Relaxed point defects in ScAlCO (P63mc)

Each is one defect in a periodic cell, named by the atoms that it adds and removes. Nearby atoms may have rearranged, and its site needn't be the most stable one. Unless it was free, the lattice is the bulk crystal's, which may come from another functional.

One C vacancy (Al18C17O18Sc18, charge +2), loosely relaxed in r2SCAN+rVV10:
71
Lattice="9.7178 0 0 4.8589 8.4158 0 0 0 10.1613" pbc="T T T"
Sc 3.236 1.865 0.015
Sc 6.47 1.861 0.015
Sc 9.715 1.866 0.033
Sc 4.851 4.673 0.016
Sc 8.093 4.678 0.017
Sc 11.335 4.674 0.014
Sc 6.479 7.473 0.018
Sc 12.947 7.471 0.014
C 1.626 0.933 1.429
C 4.86 0.936 1.405
C 8.097 0.933 1.429
C 3.241 3.739 1.424
C 6.483 3.74 1.425
C 9.721 3.747 1.424
C 8.103 6.549 1.407
C 11.339 6.547 1.404
C 4.862 6.552 1.425
Al 9.719 0.005 2.206
Al 4.859 2.801 2.206
Al 8.104 2.804 2.203
Al 11.335 2.804 2.205
Al 6.484 5.614 2.203
Al 9.72 5.623 2.192
Al 12.955 5.613 2.201
Al 8.111 8.41 2.192
Al 11.326 8.409 2.185
O 9.716 0.051 4.023
O 4.858 2.786 4.004
O 8.143 2.779 4.019
O 11.297 2.782 4.018
O 6.491 5.617 4
O 9.726 5.617 3.998
O 12.941 5.618 3.998
O 8.114 8.415 4.001
O 11.327 8.411 3.997
Sc 1.693 0.893 4.985
Sc 8.025 0.895 4.974
Sc 3.247 3.75 5.036
Sc 6.48 3.75 5.034
Sc 9.715 3.825 4.996
Sc 4.864 6.541 5.033
Sc 4.862 0.924 5.08
Sc 8.106 6.549 5.105
Sc 11.33 6.552 5.084
C 3.229 1.862 6.479
C 6.492 1.863 6.477
C 4.861 4.674 6.455
C 8.114 4.665 6.463
C 11.325 4.666 6.477
C 6.478 7.497 6.461
C 9.715 7.476 6.493
C 12.961 7.497 6.473
Al 3.238 0.003 7.299
Al 6.481 0 7.295
Al 4.86 2.822 7.288
Al 1.729 2.865 7.307
Al 7.987 2.865 7.309
Al 3.255 5.603 7.281
Al 6.464 5.601 7.283
Al 9.721 5.608 7.3
Al 4.858 8.291 7.31
O 3.23 0.003 9.078
O 6.489 0.004 9.075
O 9.722 0.022 9.067
O 4.862 2.81 9.073
O 8.116 2.799 9.066
O 11.32 2.793 9.067
O 3.245 5.61 9.065
O 6.477 5.609 9.067
O 9.718 5.6 9.079
Sc 9.713 7.478 10.144

One C vacancy (Al18C17O18Sc18, charge +1, atomic moments summing to 0.6 μB), relaxed in r2SCAN+rVV10:
71
Lattice="9.7178 0 0 4.8589 8.4158 0 0 0 10.1613" pbc="T T T"
Sc 3.234 1.857 0.017
Sc 6.472 1.86 0.005
Sc 9.711 1.865 0.021
Sc 4.854 4.667 0.013
Sc 8.096 4.674 0.009
Sc 11.324 4.672 0.016
Sc 6.478 7.474 0
Sc 12.948 7.475 -0.001
C 1.621 0.933 1.413
C 4.865 0.934 1.402
C 8.104 0.937 1.407
C 3.234 3.736 1.424
C 6.486 3.736 1.417
C 9.719 3.741 1.416
C 4.86 6.548 1.405
C 8.1 6.545 1.396
C 11.342 6.549 1.398
Al 4.86 2.8 2.201
Al 8.104 2.801 2.212
Al 11.327 2.798 2.22
Al 6.482 5.612 2.198
Al 9.719 5.62 2.188
Al 12.955 5.613 2.2
Al 4.86 8.414 2.199
Al 8.106 8.408 2.189
Al 11.34 8.414 2.192
O 0.004 0.008 3.991
O 6.486 0.003 3.992
O 4.856 2.794 3.994
O 8.133 2.79 4.014
O 11.287 2.776 4.029
O 6.481 5.61 3.991
O 9.725 5.631 3.981
O 12.949 5.612 3.993
O 8.121 8.407 3.983
Sc 1.68 0.881 5.024
Sc 3.244 3.747 5.043
Sc 6.475 3.751 5.049
Sc 9.705 3.84 5.029
Sc 4.864 6.545 5.043
Sc 4.877 0.932 5.074
Sc 8.085 0.916 5.054
Sc 8.102 6.557 5.099
Sc 11.341 6.57 5.081
C 3.215 1.865 6.49
C 6.478 1.87 6.496
C 4.852 4.671 6.471
C 8.094 4.684 6.475
C 11.326 4.666 6.483
C 6.489 7.47 6.481
C 9.723 7.485 6.49
C 12.953 7.477 6.495
Al 6.482 0.002 7.294
Al 4.851 2.819 7.29
Al 1.715 2.869 7.314
Al 8.004 2.877 7.299
Al 3.25 5.6 7.291
Al 6.466 5.603 7.283
Al 9.715 5.616 7.289
Al 4.872 8.307 7.284
Al 8.098 8.412 7.29
O 3.237 0.003 9.074
O 6.484 0.004 9.076
O 9.725 0.028 9.054
O 4.854 2.807 9.077
O 8.121 2.802 9.065
O 11.321 2.796 9.074
O 3.24 5.602 9.077
O 6.475 5.603 9.071
O 9.718 5.604 9.073
Sc 9.713 7.476 10.149

One Sc vacancy (Al18C18O18Sc17, charge -2, atomic moments summing to 0.6 μB), loosely relaxed in r2SCAN+rVV10:
71
Lattice="9.7178 0 0 4.8589 8.4158 0 0 0 10.1613" pbc="T T T"
Sc 8.126 4.602 0.001
Sc 11.309 4.597 0.001
Sc 6.427 7.536 0.002
Sc 9.715 7.475 0.01
C 4.863 0.931 1.43
C 3.241 3.742 1.416
C 6.476 3.74 1.414
C 4.858 6.547 1.42
C 8.113 6.555 1.415
C 11.336 6.552 1.429
C 1.679 0.901 1.491
C 8.052 0.906 1.484
C 9.72 3.812 1.489
Al 9.72 0.052 2.175
Al 4.851 2.8 2.197
Al 8.149 2.78 2.162
Al 11.259 2.762 2.154
Al 6.482 5.612 2.187
Al 9.7 5.63 2.227
Al 12.948 5.607 2.197
Al 8.106 8.385 2.23
Al 11.301 8.39 2.228
O 4.86 2.805 3.996
O 8.095 2.804 3.982
O 11.335 2.805 3.98
O 3.239 5.609 3.996
O 6.481 5.608 3.986
O 9.716 5.648 4.019
O 8.13 8.394 4.021
O 11.314 8.402 4.016
O 14.572 8.412 3.993
Sc 1.63 0.942 5.05
Sc 9.72 3.749 5.047
Sc 4.865 0.943 5.09
Sc 8.102 0.947 5.06
Sc 3.233 3.738 5.064
Sc 6.498 3.742 5.069
Sc 8.101 6.548 5.091
Sc 4.87 6.559 5.07
Sc 11.342 6.551 5.089
C 3.24 1.861 6.46
C 6.475 1.863 6.464
C 9.72 1.868 6.472
C 4.859 4.671 6.491
C 8.1 4.677 6.464
C 11.331 4.676 6.457
C 6.483 7.481 6.462
C 9.715 7.479 6.514
C 12.953 7.482 6.459
Al 0.003 0.004 7.287
Al 3.232 0.005 7.292
Al 6.484 0.002 7.286
Al 1.618 2.804 7.283
Al 4.857 2.8 7.292
Al 8.104 2.803 7.282
Al 6.483 5.614 7.29
Al 9.719 5.602 7.287
Al 12.952 5.612 7.284
O 1.817 2.921 9.011
O 7.911 2.91 9.012
O 4.855 8.196 9.016
O 3.231 0.009 9.079
O 6.491 0.006 9.074
O 4.859 2.788 9.075
O 6.496 5.62 9.073
O 9.721 5.597 9.074
O 12.94 5.62 9.068
Sc 6.551 1.891 10.144
Sc 4.853 4.679 10.121
Sc 13.008 7.527 10.147
Sc 3.155 1.889 10.159

One Al vacancy (Al17C18O18Sc18, charge -2, atomic moments summing to 0.6 μB), relaxed in r2SCAN+rVV10:
71
Lattice="9.7178 0 0 4.8589 8.4158 0 0 0 10.1613" pbc="T T T"
Sc 8.087 4.671 0.021
Sc 11.345 4.675 0.013
Sc 9.717 7.489 0.012
Sc 9.681 1.822 0.093
Sc 6.41 7.473 0.1
Sc 13.02 7.512 0.123
C 8.016 1.004 1.325
C 4.875 6.434 1.316
C 4.848 0.935 1.407
C 1.719 0.996 1.37
C 3.233 3.73 1.405
C 6.479 3.74 1.397
C 9.717 3.747 1.429
C 8.1 6.543 1.429
C 11.345 6.55 1.431
Al 6.5 0.025 2.193
Al 4.858 2.806 2.184
Al 8.08 2.786 2.193
Al 11.335 2.807 2.209
Al 3.275 5.614 2.19
Al 6.448 5.606 2.194
Al 9.721 5.615 2.212
Al 8.095 8.414 2.211
O 3.25 0.001 4.001
O 6.469 0.006 3.988
O 4.858 2.805 3.989
O 8.092 2.818 3.988
O 11.343 2.816 3.999
O 3.24 5.6 3.987
O 6.484 5.6 3.99
O 9.72 5.614 4.003
O 0.009 0.007 4.17
Sc 1.583 0.918 5.031
Sc 8.147 0.92 5.017
Sc 4.866 6.601 5.018
Sc 4.869 0.943 5.094
Sc 6.485 3.746 5.092
Sc 9.72 3.745 5.082
Sc 3.246 3.75 5.094
Sc 8.101 6.552 5.084
Sc 11.351 6.557 5.08
C 3.242 1.872 6.5
C 6.475 1.873 6.497
C 9.716 1.882 6.497
C 4.86 4.671 6.496
C 8.1 4.676 6.477
C 11.334 4.677 6.478
C 6.488 7.475 6.496
C 9.718 7.478 6.48
C 12.952 7.479 6.488
Al 0.002 0.002 7.288
Al 3.231 -0.001 7.285
Al 6.49 0 7.284
Al 4.859 2.805 7.277
Al 8.104 2.801 7.277
Al 11.331 2.8 7.283
Al 6.477 5.619 7.279
Al 9.719 5.613 7.287
Al 12.962 5.622 7.281
O 0.007 0.005 9.082
O 4.846 2.793 9.055
O 8.104 2.833 9.061
O 11.333 2.823 9.068
O 6.505 5.601 9.061
O 9.719 5.613 9.076
O 12.935 5.609 9.062
O 8.109 8.406 9.071
O 11.327 8.4 9.065
Sc 3.237 1.874 10.093
Sc 6.491 1.868 10.118
Sc 4.858 4.689 10.12

One interstitial C atom (Al18C19O18Sc18, charge +2), loosely relaxed in r2SCAN+rVV10:
73
Lattice="9.7178 0 0 4.8589 8.4158 0 0 0 10.1613" pbc="T T T"
Sc 3.228 1.844 0.017
Sc 6.456 1.843 0.016
Sc 9.699 1.806 0.01
Sc 4.838 4.655 0.018
Sc 8.08 4.664 0.028
Sc 11.324 4.668 0.027
Sc 6.481 7.433 0.069
Sc 12.921 7.431 0.068
C 1.61 0.917 1.418
C 4.849 0.92 1.413
C 8.088 0.914 1.42
C 3.232 3.722 1.413
C 6.466 3.723 1.414
C 8.089 6.537 1.411
C 11.328 6.537 1.41
C 9.71 3.735 1.482
C 4.851 6.522 1.473
Al 1.627 2.776 2.191
Al 4.848 2.787 2.205
Al 8.071 2.775 2.187
Al 3.227 5.588 2.209
Al 6.47 5.587 2.214
Al 9.708 5.652 2.171
Al 8.097 8.404 2.204
Al 11.314 8.402 2.204
Al 14.567 8.408 2.227
O 3.215 0.012 4.011
O 6.481 0.01 4.011
O 9.708 0.052 4.042
O 1.63 2.777 3.989
O 4.848 2.787 4.002
O 8.074 2.777 3.987
O 6.49 5.608 4.005
O 12.924 5.609 4.001
O 9.708 5.764 3.961
Sc 9.715 3.887 4.725
Sc 1.684 0.908 5.034
Sc 8.019 0.906 5.021
Sc 3.248 3.756 5.034
Sc 6.46 3.752 5.031
Sc 4.851 6.538 5.021
Sc 4.852 0.932 5.096
Sc 8.089 6.562 5.11
Sc 11.332 6.556 5.111
C 9.711 2.366 6.23
C 3.213 1.862 6.489
C 6.48 1.859 6.487
C 4.85 4.661 6.468
C 8.087 4.693 6.452
C 11.328 4.692 6.453
C 6.469 7.457 6.497
C 9.705 7.482 6.503
C 12.941 7.458 6.481
C 9.687 1.441 7.064
Al 4.849 2.8 7.285
Al 1.797 2.948 7.333
Al 7.9 2.939 7.333
Al 3.23 5.583 7.274
Al 6.464 5.578 7.284
Al 9.709 5.587 7.284
Al 8.086 8.408 7.314
Al 11.329 8.407 7.311
Al 4.84 8.001 7.472
O 4.849 2.792 9.071
O 8.094 2.805 9.078
O 11.316 2.803 9.078
O 3.225 5.581 9.063
O 6.47 5.581 9.072
O 9.707 5.579 9.076
O 8.073 8.404 9.091
O 11.344 8.403 9.089
O 4.847 8.249 9.207
Sc 9.702 7.467 10.131

One interstitial C atom (Al18C19O18Sc18, charge +4), loosely relaxed in r2SCAN+rVV10:
73
Lattice="9.7178 0 0 4.8589 8.4158 0 0 0 10.1613" pbc="T T T"
C 8.098 0.938 1.412
C 1.905 1.104 1.409
C 4.563 1.116 1.396
C 3.246 3.394 1.4
C 6.503 3.757 1.407
C 9.693 3.757 1.401
C 4.864 6.543 1.411
C 8.098 6.518 1.4
C 11.328 6.541 1.411
C 3.228 1.863 1.458
Al 8.096 2.821 2.224
Al 6.49 5.603 2.227
Al 9.705 5.606 2.227
Al 12.952 5.71 2.245
Al 11.42 8.361 2.247
Al 14.498 8.369 2.246
Al 5.009 2.894 2.296
Al 11.184 2.901 2.295
Al 8.102 8.237 2.296
O 0.04 0.021 3.993
O 3.239 0.003 4.041
O 6.441 0.02 3.992
O 1.621 2.807 4.04
O 4.856 2.805 4.043
O 8.1 2.807 3.998
O 3.238 5.573 3.991
O 6.481 5.612 4.001
O 9.715 5.611 4.001
Sc 1.603 0.931 5.128
Sc 4.885 0.927 5.131
Sc 8.104 0.954 5.113
Sc 3.242 3.771 5.132
Sc 6.506 3.757 5.093
Sc 9.7 3.757 5.095
Sc 4.872 6.548 5.113
Sc 8.101 6.53 5.097
Sc 11.335 6.547 5.116
C 6.492 1.862 6.487
C 9.7 1.862 6.487
C 4.861 4.691 6.486
C 8.097 4.675 6.521
C 11.33 4.693 6.491
C 6.463 7.47 6.489
C 9.729 7.468 6.492
C 12.957 7.482 6.541
C 3.239 1.871 6.742
Al 4.946 2.855 7.245
Al 11.248 2.855 7.245
Al 8.096 8.317 7.246
Al 0.005 0.004 7.305
Al 6.474 0.003 7.304
Al 8.097 2.804 7.288
Al 3.239 5.607 7.3
Al 6.477 5.612 7.288
Al 9.717 5.611 7.292
O 4.982 2.878 9.046
O 11.214 2.871 9.047
O 8.093 8.279 9.048
O 0.048 0.03 9.124
O 6.43 0.029 9.123
O 8.093 2.791 9.099
O 3.239 5.555 9.119
O 6.462 5.614 9.1
O 9.731 5.617 9.104
Sc 3.24 1.874 9.358
Sc 6.501 1.9 10.144
Sc 9.685 1.903 10.145
Sc 4.894 4.681 10.139
Sc 8.089 4.67 10.143
Sc 11.288 4.676 10.134
Sc 6.491 7.435 10.142
Sc 9.691 7.437 10.135
Sc 12.952 7.477 10.058

One interstitial C atom (Al18C19O18Sc18, charge -2), loosely relaxed in r2SCAN+rVV10:
73
Lattice="9.7178 0 0 4.8589 8.4158 0 0 0 10.1613" pbc="T T T"
Sc 3.233 1.857 0.033
Sc 6.438 1.851 0.047
Sc 11.334 4.667 0.028
Sc 12.926 7.442 0.042
Sc 9.698 7.467 0.005
Sc 8.066 4.685 0.055
Sc 6.476 7.44 0.054
C 1.621 0.913 1.387
C 4.848 0.923 1.431
C 8.073 0.914 1.369
C 3.241 3.734 1.429
C 6.446 3.742 1.442
C 9.705 3.746 1.378
C 4.849 6.516 1.441
C 8.094 6.536 1.438
C 11.322 6.534 1.429
Al 9.698 0.024 2.135
Al 8.112 2.771 2.129
Al 11.295 2.777 2.125
Al 4.844 2.807 2.231
Al 3.236 5.591 2.221
Al 6.455 5.594 2.234
Al 9.709 5.609 2.209
Al 8.099 8.399 2.207
Al 11.323 8.401 2.212
O 1.646 2.823 3.907
O 8.051 2.808 3.912
O 4.836 8.366 3.918
O 4.844 2.793 4.019
O 6.476 5.606 4.018
O 12.944 5.597 4.009
O 9.709 5.651 3.989
O 8.14 8.378 3.986
O 11.315 8.398 3.991
Sc 1.609 0.949 4.95
Sc 8.124 0.953 5.047
Sc 9.724 3.717 4.965
Sc 4.859 0.932 5.106
Sc 3.222 3.733 5.102
Sc 6.505 3.727 5.086
Sc 8.097 6.545 5.119
Sc 11.337 6.544 5.104
Sc 4.856 6.57 5.088
C 9.787 1.888 6.098
C 3.235 1.856 6.487
C 6.476 1.865 6.497
C 4.849 4.662 6.501
C 8.087 4.66 6.496
C 11.323 4.667 6.49
C 6.464 7.471 6.494
C 9.709 7.468 6.505
C 12.956 7.479 6.492
Al 3.207 0.005 7.286
Al 6.489 0.002 7.293
Al 1.631 2.802 7.316
Al 4.846 2.792 7.295
Al 6.466 5.6 7.292
Al 9.71 5.574 7.291
Al 12.943 5.602 7.282
Al 8.013 2.85 7.38
Al 4.861 8.328 7.372
C 9.647 1.837 7.573
O 4.844 2.787 9.081
O 1.847 2.929 9.114
O 6.469 5.602 9.079
O 9.706 5.607 9.085
O 12.937 5.603 9.069
O 8.09 8.401 9.081
O 11.317 8.399 9.084
O 7.809 2.959 9.16
O 4.853 8.092 9.156
Sc 9.683 1.848 9.707
Sc 4.834 4.661 10.159

One interstitial C atom (Al18C19O18Sc18, charge -4), loosely relaxed in r2SCAN+rVV10:
73
Lattice="9.7178 0 0 4.8589 8.4158 0 0 0 10.1613" pbc="T T T"
Sc 6.452 1.879 0.034
Sc 9.73 1.878 0.032
Sc 4.855 4.645 0.037
Sc 11.328 4.643 0.041
Sc 8.091 4.67 0.02
Sc 6.492 7.483 0.032
Sc 9.686 7.484 0.04
C 1.585 0.913 1.276
C 4.9 0.913 1.275
C 3.242 3.787 1.274
C 8.1 0.94 1.415
C 6.475 3.739 1.39
C 9.728 3.738 1.392
C 4.865 6.544 1.416
C 11.336 6.545 1.416
C 8.101 6.553 1.391
Al 8.099 2.826 2.223
Al 6.497 5.601 2.225
Al 9.7 5.6 2.223
Al 12.959 5.619 2.168
Al 11.345 8.413 2.169
Al 14.569 8.411 2.168
Al 3.238 0.188 2.299
Al 1.783 2.708 2.3
Al 4.704 2.715 2.303
C 3.25 1.877 3.465
O 0.01 0.008 3.951
O 6.465 0.01 3.953
O 8.099 2.82 4.012
O 5.248 3.036 3.98
O 10.95 3.008 3.983
O 3.24 5.596 3.951
O 6.493 5.605 4.014
O 9.706 5.603 4.014
O 8.082 7.98 3.981
Sc 1.739 1.009 4.838
Sc 4.753 1.007 4.859
Sc 3.247 3.62 4.864
Sc 8.107 0.968 5.082
Sc 4.886 6.542 5.083
Sc 11.326 6.542 5.086
Sc 6.538 3.776 5.213
Sc 9.671 3.778 5.212
Sc 8.104 6.491 5.211
C 12.958 7.481 6.436
C 3.241 1.872 6.51
C 6.489 1.871 6.51
C 9.705 1.87 6.51
C 4.865 4.684 6.51
C 11.332 4.685 6.508
C 6.473 7.469 6.51
C 9.724 7.471 6.507
C 8.101 4.677 6.629
Al 0.024 0.015 7.248
Al 3.237 0.014 7.246
Al 6.456 0.016 7.247
Al 1.63 2.796 7.247
Al 4.849 2.799 7.249
Al 3.241 5.583 7.244
Al 8.098 2.776 7.331
Al 6.453 5.625 7.331
Al 9.748 5.629 7.333
O 4.878 2.815 9.046
O 11.316 2.814 9.044
O 12.96 5.65 9.036
O 8.096 8.393 9.043
O 11.374 8.398 9.039
O 14.541 8.397 9.041
O 8.1 2.788 9.1
O 6.463 5.622 9.099
O 9.737 5.622 9.099
Sc 3.231 1.864 10.075
Sc 12.948 7.473 10.11

One interstitial C atom (Al18C19O18Sc18, charge +1, atomic moments summing to 0.6 μB), loosely relaxed in r2SCAN+rVV10:
73
Lattice="9.7178 0 0 4.8589 8.4158 0 0 0 10.1613" pbc="T T T"
Sc 6.458 1.841 0.009
Sc 3.221 1.853 0.005
Sc 4.839 4.654 0.008
Sc 8.083 4.663 0.023
Sc 11.317 4.662 0.02
Sc 6.479 7.429 0.067
Sc 12.913 7.436 0.072
C 1.609 0.917 1.41
C 4.849 0.923 1.412
C 8.092 0.921 1.399
C 3.231 3.725 1.411
C 6.462 3.724 1.398
C 9.706 3.733 1.448
C 8.09 6.536 1.412
C 11.327 6.536 1.422
C 4.845 6.519 1.472
Al 1.615 2.78 2.181
Al 4.845 2.79 2.208
Al 8.073 2.778 2.179
Al 3.225 5.584 2.221
Al 6.466 5.586 2.212
Al 9.706 5.639 2.182
Al 8.095 8.408 2.206
Al 11.327 8.415 2.216
Al 14.56 8.413 2.225
O 3.216 0.017 4.007
O 6.502 0.037 4.01
O 9.711 0.039 4.036
O 1.632 2.789 3.975
O 4.845 2.794 4.001
O 8.031 2.813 3.956
O 6.486 5.608 4
O 12.932 5.602 4.008
O 9.7 5.748 3.963
Sc 9.719 3.866 4.808
Sc 1.676 0.924 5.039
Sc 6.468 3.748 5.027
Sc 4.853 6.537 5.035
Sc 4.879 0.929 5.09
Sc 8.097 0.938 5.126
Sc 3.242 3.751 5.057
Sc 8.097 6.563 5.105
Sc 11.353 6.573 5.11
C 9.71 2.325 6.206
C 3.209 1.864 6.486
C 6.478 1.865 6.503
C 4.847 4.659 6.479
C 8.093 4.695 6.458
C 11.333 4.702 6.458
C 12.939 7.42 6.498
C 6.469 7.456 6.497
C 9.701 7.489 6.496
C 9.705 1.422 7.105
Al 3.222 0.001 7.306
Al 4.84 2.8 7.285
Al 1.721 2.919 7.299
Al 7.924 2.934 7.319
Al 6.465 5.578 7.277
Al 9.718 5.601 7.276
Al 12.933 5.575 7.281
Al 11.33 8.399 7.302
Al 4.825 7.999 7.472
O 4.845 2.79 9.073
O 8.093 2.811 9.069
O 11.334 2.825 9.068
O 6.471 5.582 9.066
O 9.706 5.591 9.07
O 12.938 5.582 9.073
O 8.075 8.404 9.088
O 11.336 8.398 9.082
O 4.841 8.215 9.215
Sc 9.704 1.802 10.121
Sc 9.704 7.469 10.143

One interstitial C atom (Al18C19O18Sc18, charge +3, atomic moments summing to 0.6 μB), loosely relaxed in r2SCAN+rVV10:
73
Lattice="9.7178 0 0 4.8589 8.4158 0 0 0 10.1613" pbc="T T T"
Sc 9.704 1.887 0.003
C 1.906 1.113 1.326
C 8.087 0.937 1.428
C 4.62 1.106 1.379
C 3.257 3.476 1.419
C 6.51 3.76 1.405
C 9.7 3.751 1.404
C 4.853 6.533 1.423
C 8.098 6.534 1.404
C 11.335 6.541 1.418
C 3.253 1.894 1.462
Al 8.099 2.82 2.231
Al 6.49 5.607 2.226
Al 9.708 5.607 2.219
Al 5.003 2.895 2.289
Al 11.214 2.891 2.283
Al 12.951 5.627 2.251
Al 8.105 8.281 2.275
Al 14.464 8.349 2.27
Al 11.374 8.386 2.256
O 0.015 0.007 4.013
O 3.232 0.007 4.026
O 6.456 0.011 4.011
O 4.867 2.805 4.038
O 8.097 2.808 4.007
O 11.331 2.797 4.032
O 3.237 5.588 4.01
O 6.48 5.608 4.002
O 9.714 5.608 3.995
Sc 1.605 0.93 5.124
Sc 4.877 0.935 5.125
Sc 8.102 0.949 5.122
Sc 3.245 3.761 5.121
Sc 6.497 3.756 5.102
Sc 9.708 3.757 5.093
Sc 4.87 6.546 5.118
Sc 8.103 6.535 5.086
Sc 11.334 6.547 5.108
C 6.489 1.863 6.494
C 9.703 1.865 6.489
C 4.858 4.688 6.492
C 8.095 4.674 6.511
C 11.335 4.688 6.486
C 6.466 7.469 6.485
C 9.727 7.47 6.483
C 12.953 7.477 6.537
C 3.235 1.866 6.653
Al 11.27 2.846 7.247
Al 8.098 8.335 7.24
Al 0.001 0.001 7.307
Al 6.474 0 7.306
Al 4.919 2.842 7.251
Al 8.099 2.804 7.295
Al 3.237 5.607 7.305
Al 6.478 5.615 7.29
Al 9.717 5.612 7.279
O 4.964 2.872 9.042
O 11.218 2.882 9.035
O 8.1 8.262 9.026
O 0.034 0.021 9.12
O 6.443 0.019 9.119
O 8.101 2.796 9.099
O 3.238 5.572 9.117
O 6.471 5.62 9.096
O 9.727 5.618 9.087
Sc 3.221 1.844 9.498
Sc 6.49 1.894 10.143
Sc 4.892 4.677 10.13
Sc 8.092 4.669 10.134
Sc 11.289 4.68 10.125
Sc 9.697 7.443 10.135
Sc 12.948 7.476 10.104
Sc 6.485 7.459 10.16

One interstitial C atom (Al18C19O18Sc18, charge -1, atomic moments summing to 0.7 μB), loosely relaxed in r2SCAN+rVV10:
73
Lattice="9.7178 0 0 4.8589 8.4158 0 0 0 10.1613" pbc="T T T"
Sc 6.439 1.85 0.036
Sc 4.836 4.66 0.004
Sc 8.065 4.67 0.028
Sc 6.463 7.441 0.032
Sc 12.925 7.443 0.039
Sc 9.696 7.462 0
Sc 3.249 1.852 0.062
Sc 11.335 4.688 0.061
C 1.612 0.919 1.367
C 4.843 0.92 1.433
C 8.075 0.915 1.391
C 6.456 3.736 1.426
C 9.707 3.737 1.368
C 4.848 6.521 1.431
C 8.085 6.534 1.422
C 11.321 6.534 1.436
C 3.241 3.736 1.461
Al 9.708 0.018 2.134
Al 8.113 2.78 2.13
Al 4.852 2.806 2.228
Al 11.293 2.774 2.152
Al 3.24 5.598 2.228
Al 6.457 5.593 2.22
Al 9.698 5.604 2.201
Al 8.084 8.395 2.204
Al 11.311 8.397 2.202
O 8.07 2.829 3.914
O 4.867 8.373 3.918
O 4.852 2.788 4.016
O 11.321 2.793 3.952
O 6.471 5.6 4.008
O 9.698 5.617 3.988
O 12.941 5.608 4.016
O 8.091 8.391 3.99
O 11.277 8.377 3.987
Sc 8.089 0.935 4.938
Sc 1.613 0.914 5.008
Sc 9.691 3.748 4.997
Sc 4.864 0.933 5.105
Sc 3.22 3.73 5.068
Sc 6.487 3.728 5.082
Sc 8.097 6.544 5.105
Sc 4.854 6.561 5.078
Sc 11.337 6.55 5.106
C 9.585 1.806 6.152
C 3.222 1.867 6.487
C 6.464 1.86 6.489
C 4.852 4.665 6.49
C 8.096 4.666 6.486
C 11.329 4.654 6.486
C 6.47 7.478 6.484
C 9.707 7.469 6.502
C 12.947 7.471 6.489
Al 3.215 0.007 7.295
Al 6.488 0.002 7.287
Al 4.854 2.8 7.291
Al 8.034 2.836 7.328
Al 3.237 5.603 7.285
Al 6.469 5.6 7.285
Al 9.714 5.581 7.294
Al 4.858 8.329 7.339
Al 1.763 2.885 7.402
C 9.796 1.897 7.549
O 4.844 2.79 9.078
O 7.861 2.894 9.123
O 6.467 5.599 9.07
O 9.71 5.602 9.083
O 12.94 5.6 9.072
O 4.821 8.155 9.131
O 8.09 8.406 9.084
O 11.321 8.4 9.081
O 1.857 2.941 9.172
Sc 9.72 1.864 9.788

One interstitial C atom (Al18C19O18Sc18, charge -3, atomic moments summing to 0.7 μB), relaxed in r2SCAN+rVV10:
73
Lattice="9.7178 0 0 4.8589 8.4158 0 0 0 10.1613" pbc="T T T"
Sc 6.471 1.877 0.015
Sc 9.732 1.887 0.037
Sc 4.86 4.667 0.014
Sc 8.098 4.677 0.012
Sc 11.337 4.662 0.023
Sc 6.502 7.484 0.04
Sc 9.702 7.485 0.029
C 1.614 0.936 1.348
C 4.912 0.926 1.283
C 3.255 3.8 1.269
C 8.113 0.944 1.415
C 6.481 3.745 1.384
C 9.738 3.747 1.39
C 4.875 6.556 1.416
C 8.112 6.561 1.39
C 11.344 6.552 1.409
Al 0.004 0.005 2.191
Al 6.494 0.004 2.172
Al 4.768 2.759 2.23
Al 8.106 2.829 2.218
Al 3.249 5.626 2.168
Al 6.502 5.609 2.22
Al 9.71 5.608 2.217
Al 3.272 0.173 2.283
Al 1.77 2.764 2.272
C 3.309 1.934 3.497
O 6.453 0.003 3.957
O 8.08 2.818 4.005
O 10.93 2.896 3.974
O 5.185 2.961 3.973
O 3.231 5.583 3.953
O 6.479 5.585 4.007
O 9.708 5.599 4.008
O 8.001 8.013 3.976
O 4.857 8.413 3.974
Sc 1.704 0.983 4.909
Sc 4.754 0.979 4.909
Sc 3.226 3.631 4.915
Sc 8.096 0.96 5.078
Sc 4.874 6.535 5.079
Sc 11.326 6.541 5.082
Sc 6.521 3.765 5.183
Sc 9.67 3.767 5.186
Sc 8.096 6.49 5.188
C 12.953 7.476 6.446
C 3.23 1.862 6.529
C 6.478 1.862 6.504
C 9.703 1.86 6.508
C 4.855 4.674 6.501
C 11.325 4.674 6.498
C 6.467 7.469 6.507
C 9.714 7.467 6.499
C 8.089 4.666 6.6
Al 3.235 5.585 7.246
Al 0.015 0.007 7.264
Al 3.23 0.002 7.262
Al 6.455 0.007 7.25
Al 1.617 2.793 7.26
Al 4.847 2.795 7.255
Al 8.092 2.773 7.319
Al 6.449 5.618 7.319
Al 9.735 5.619 7.318
O 12.963 5.655 9.036
O 11.375 8.402 9.043
O 4.885 2.819 9.05
O 8.114 2.792 9.094
O 11.32 2.812 9.055
O 6.475 5.635 9.092
O 9.736 5.624 9.087
O 8.096 8.401 9.058
O 14.569 8.412 9.062
Sc 3.243 1.874 10.07
Sc 12.959 7.482 10.122
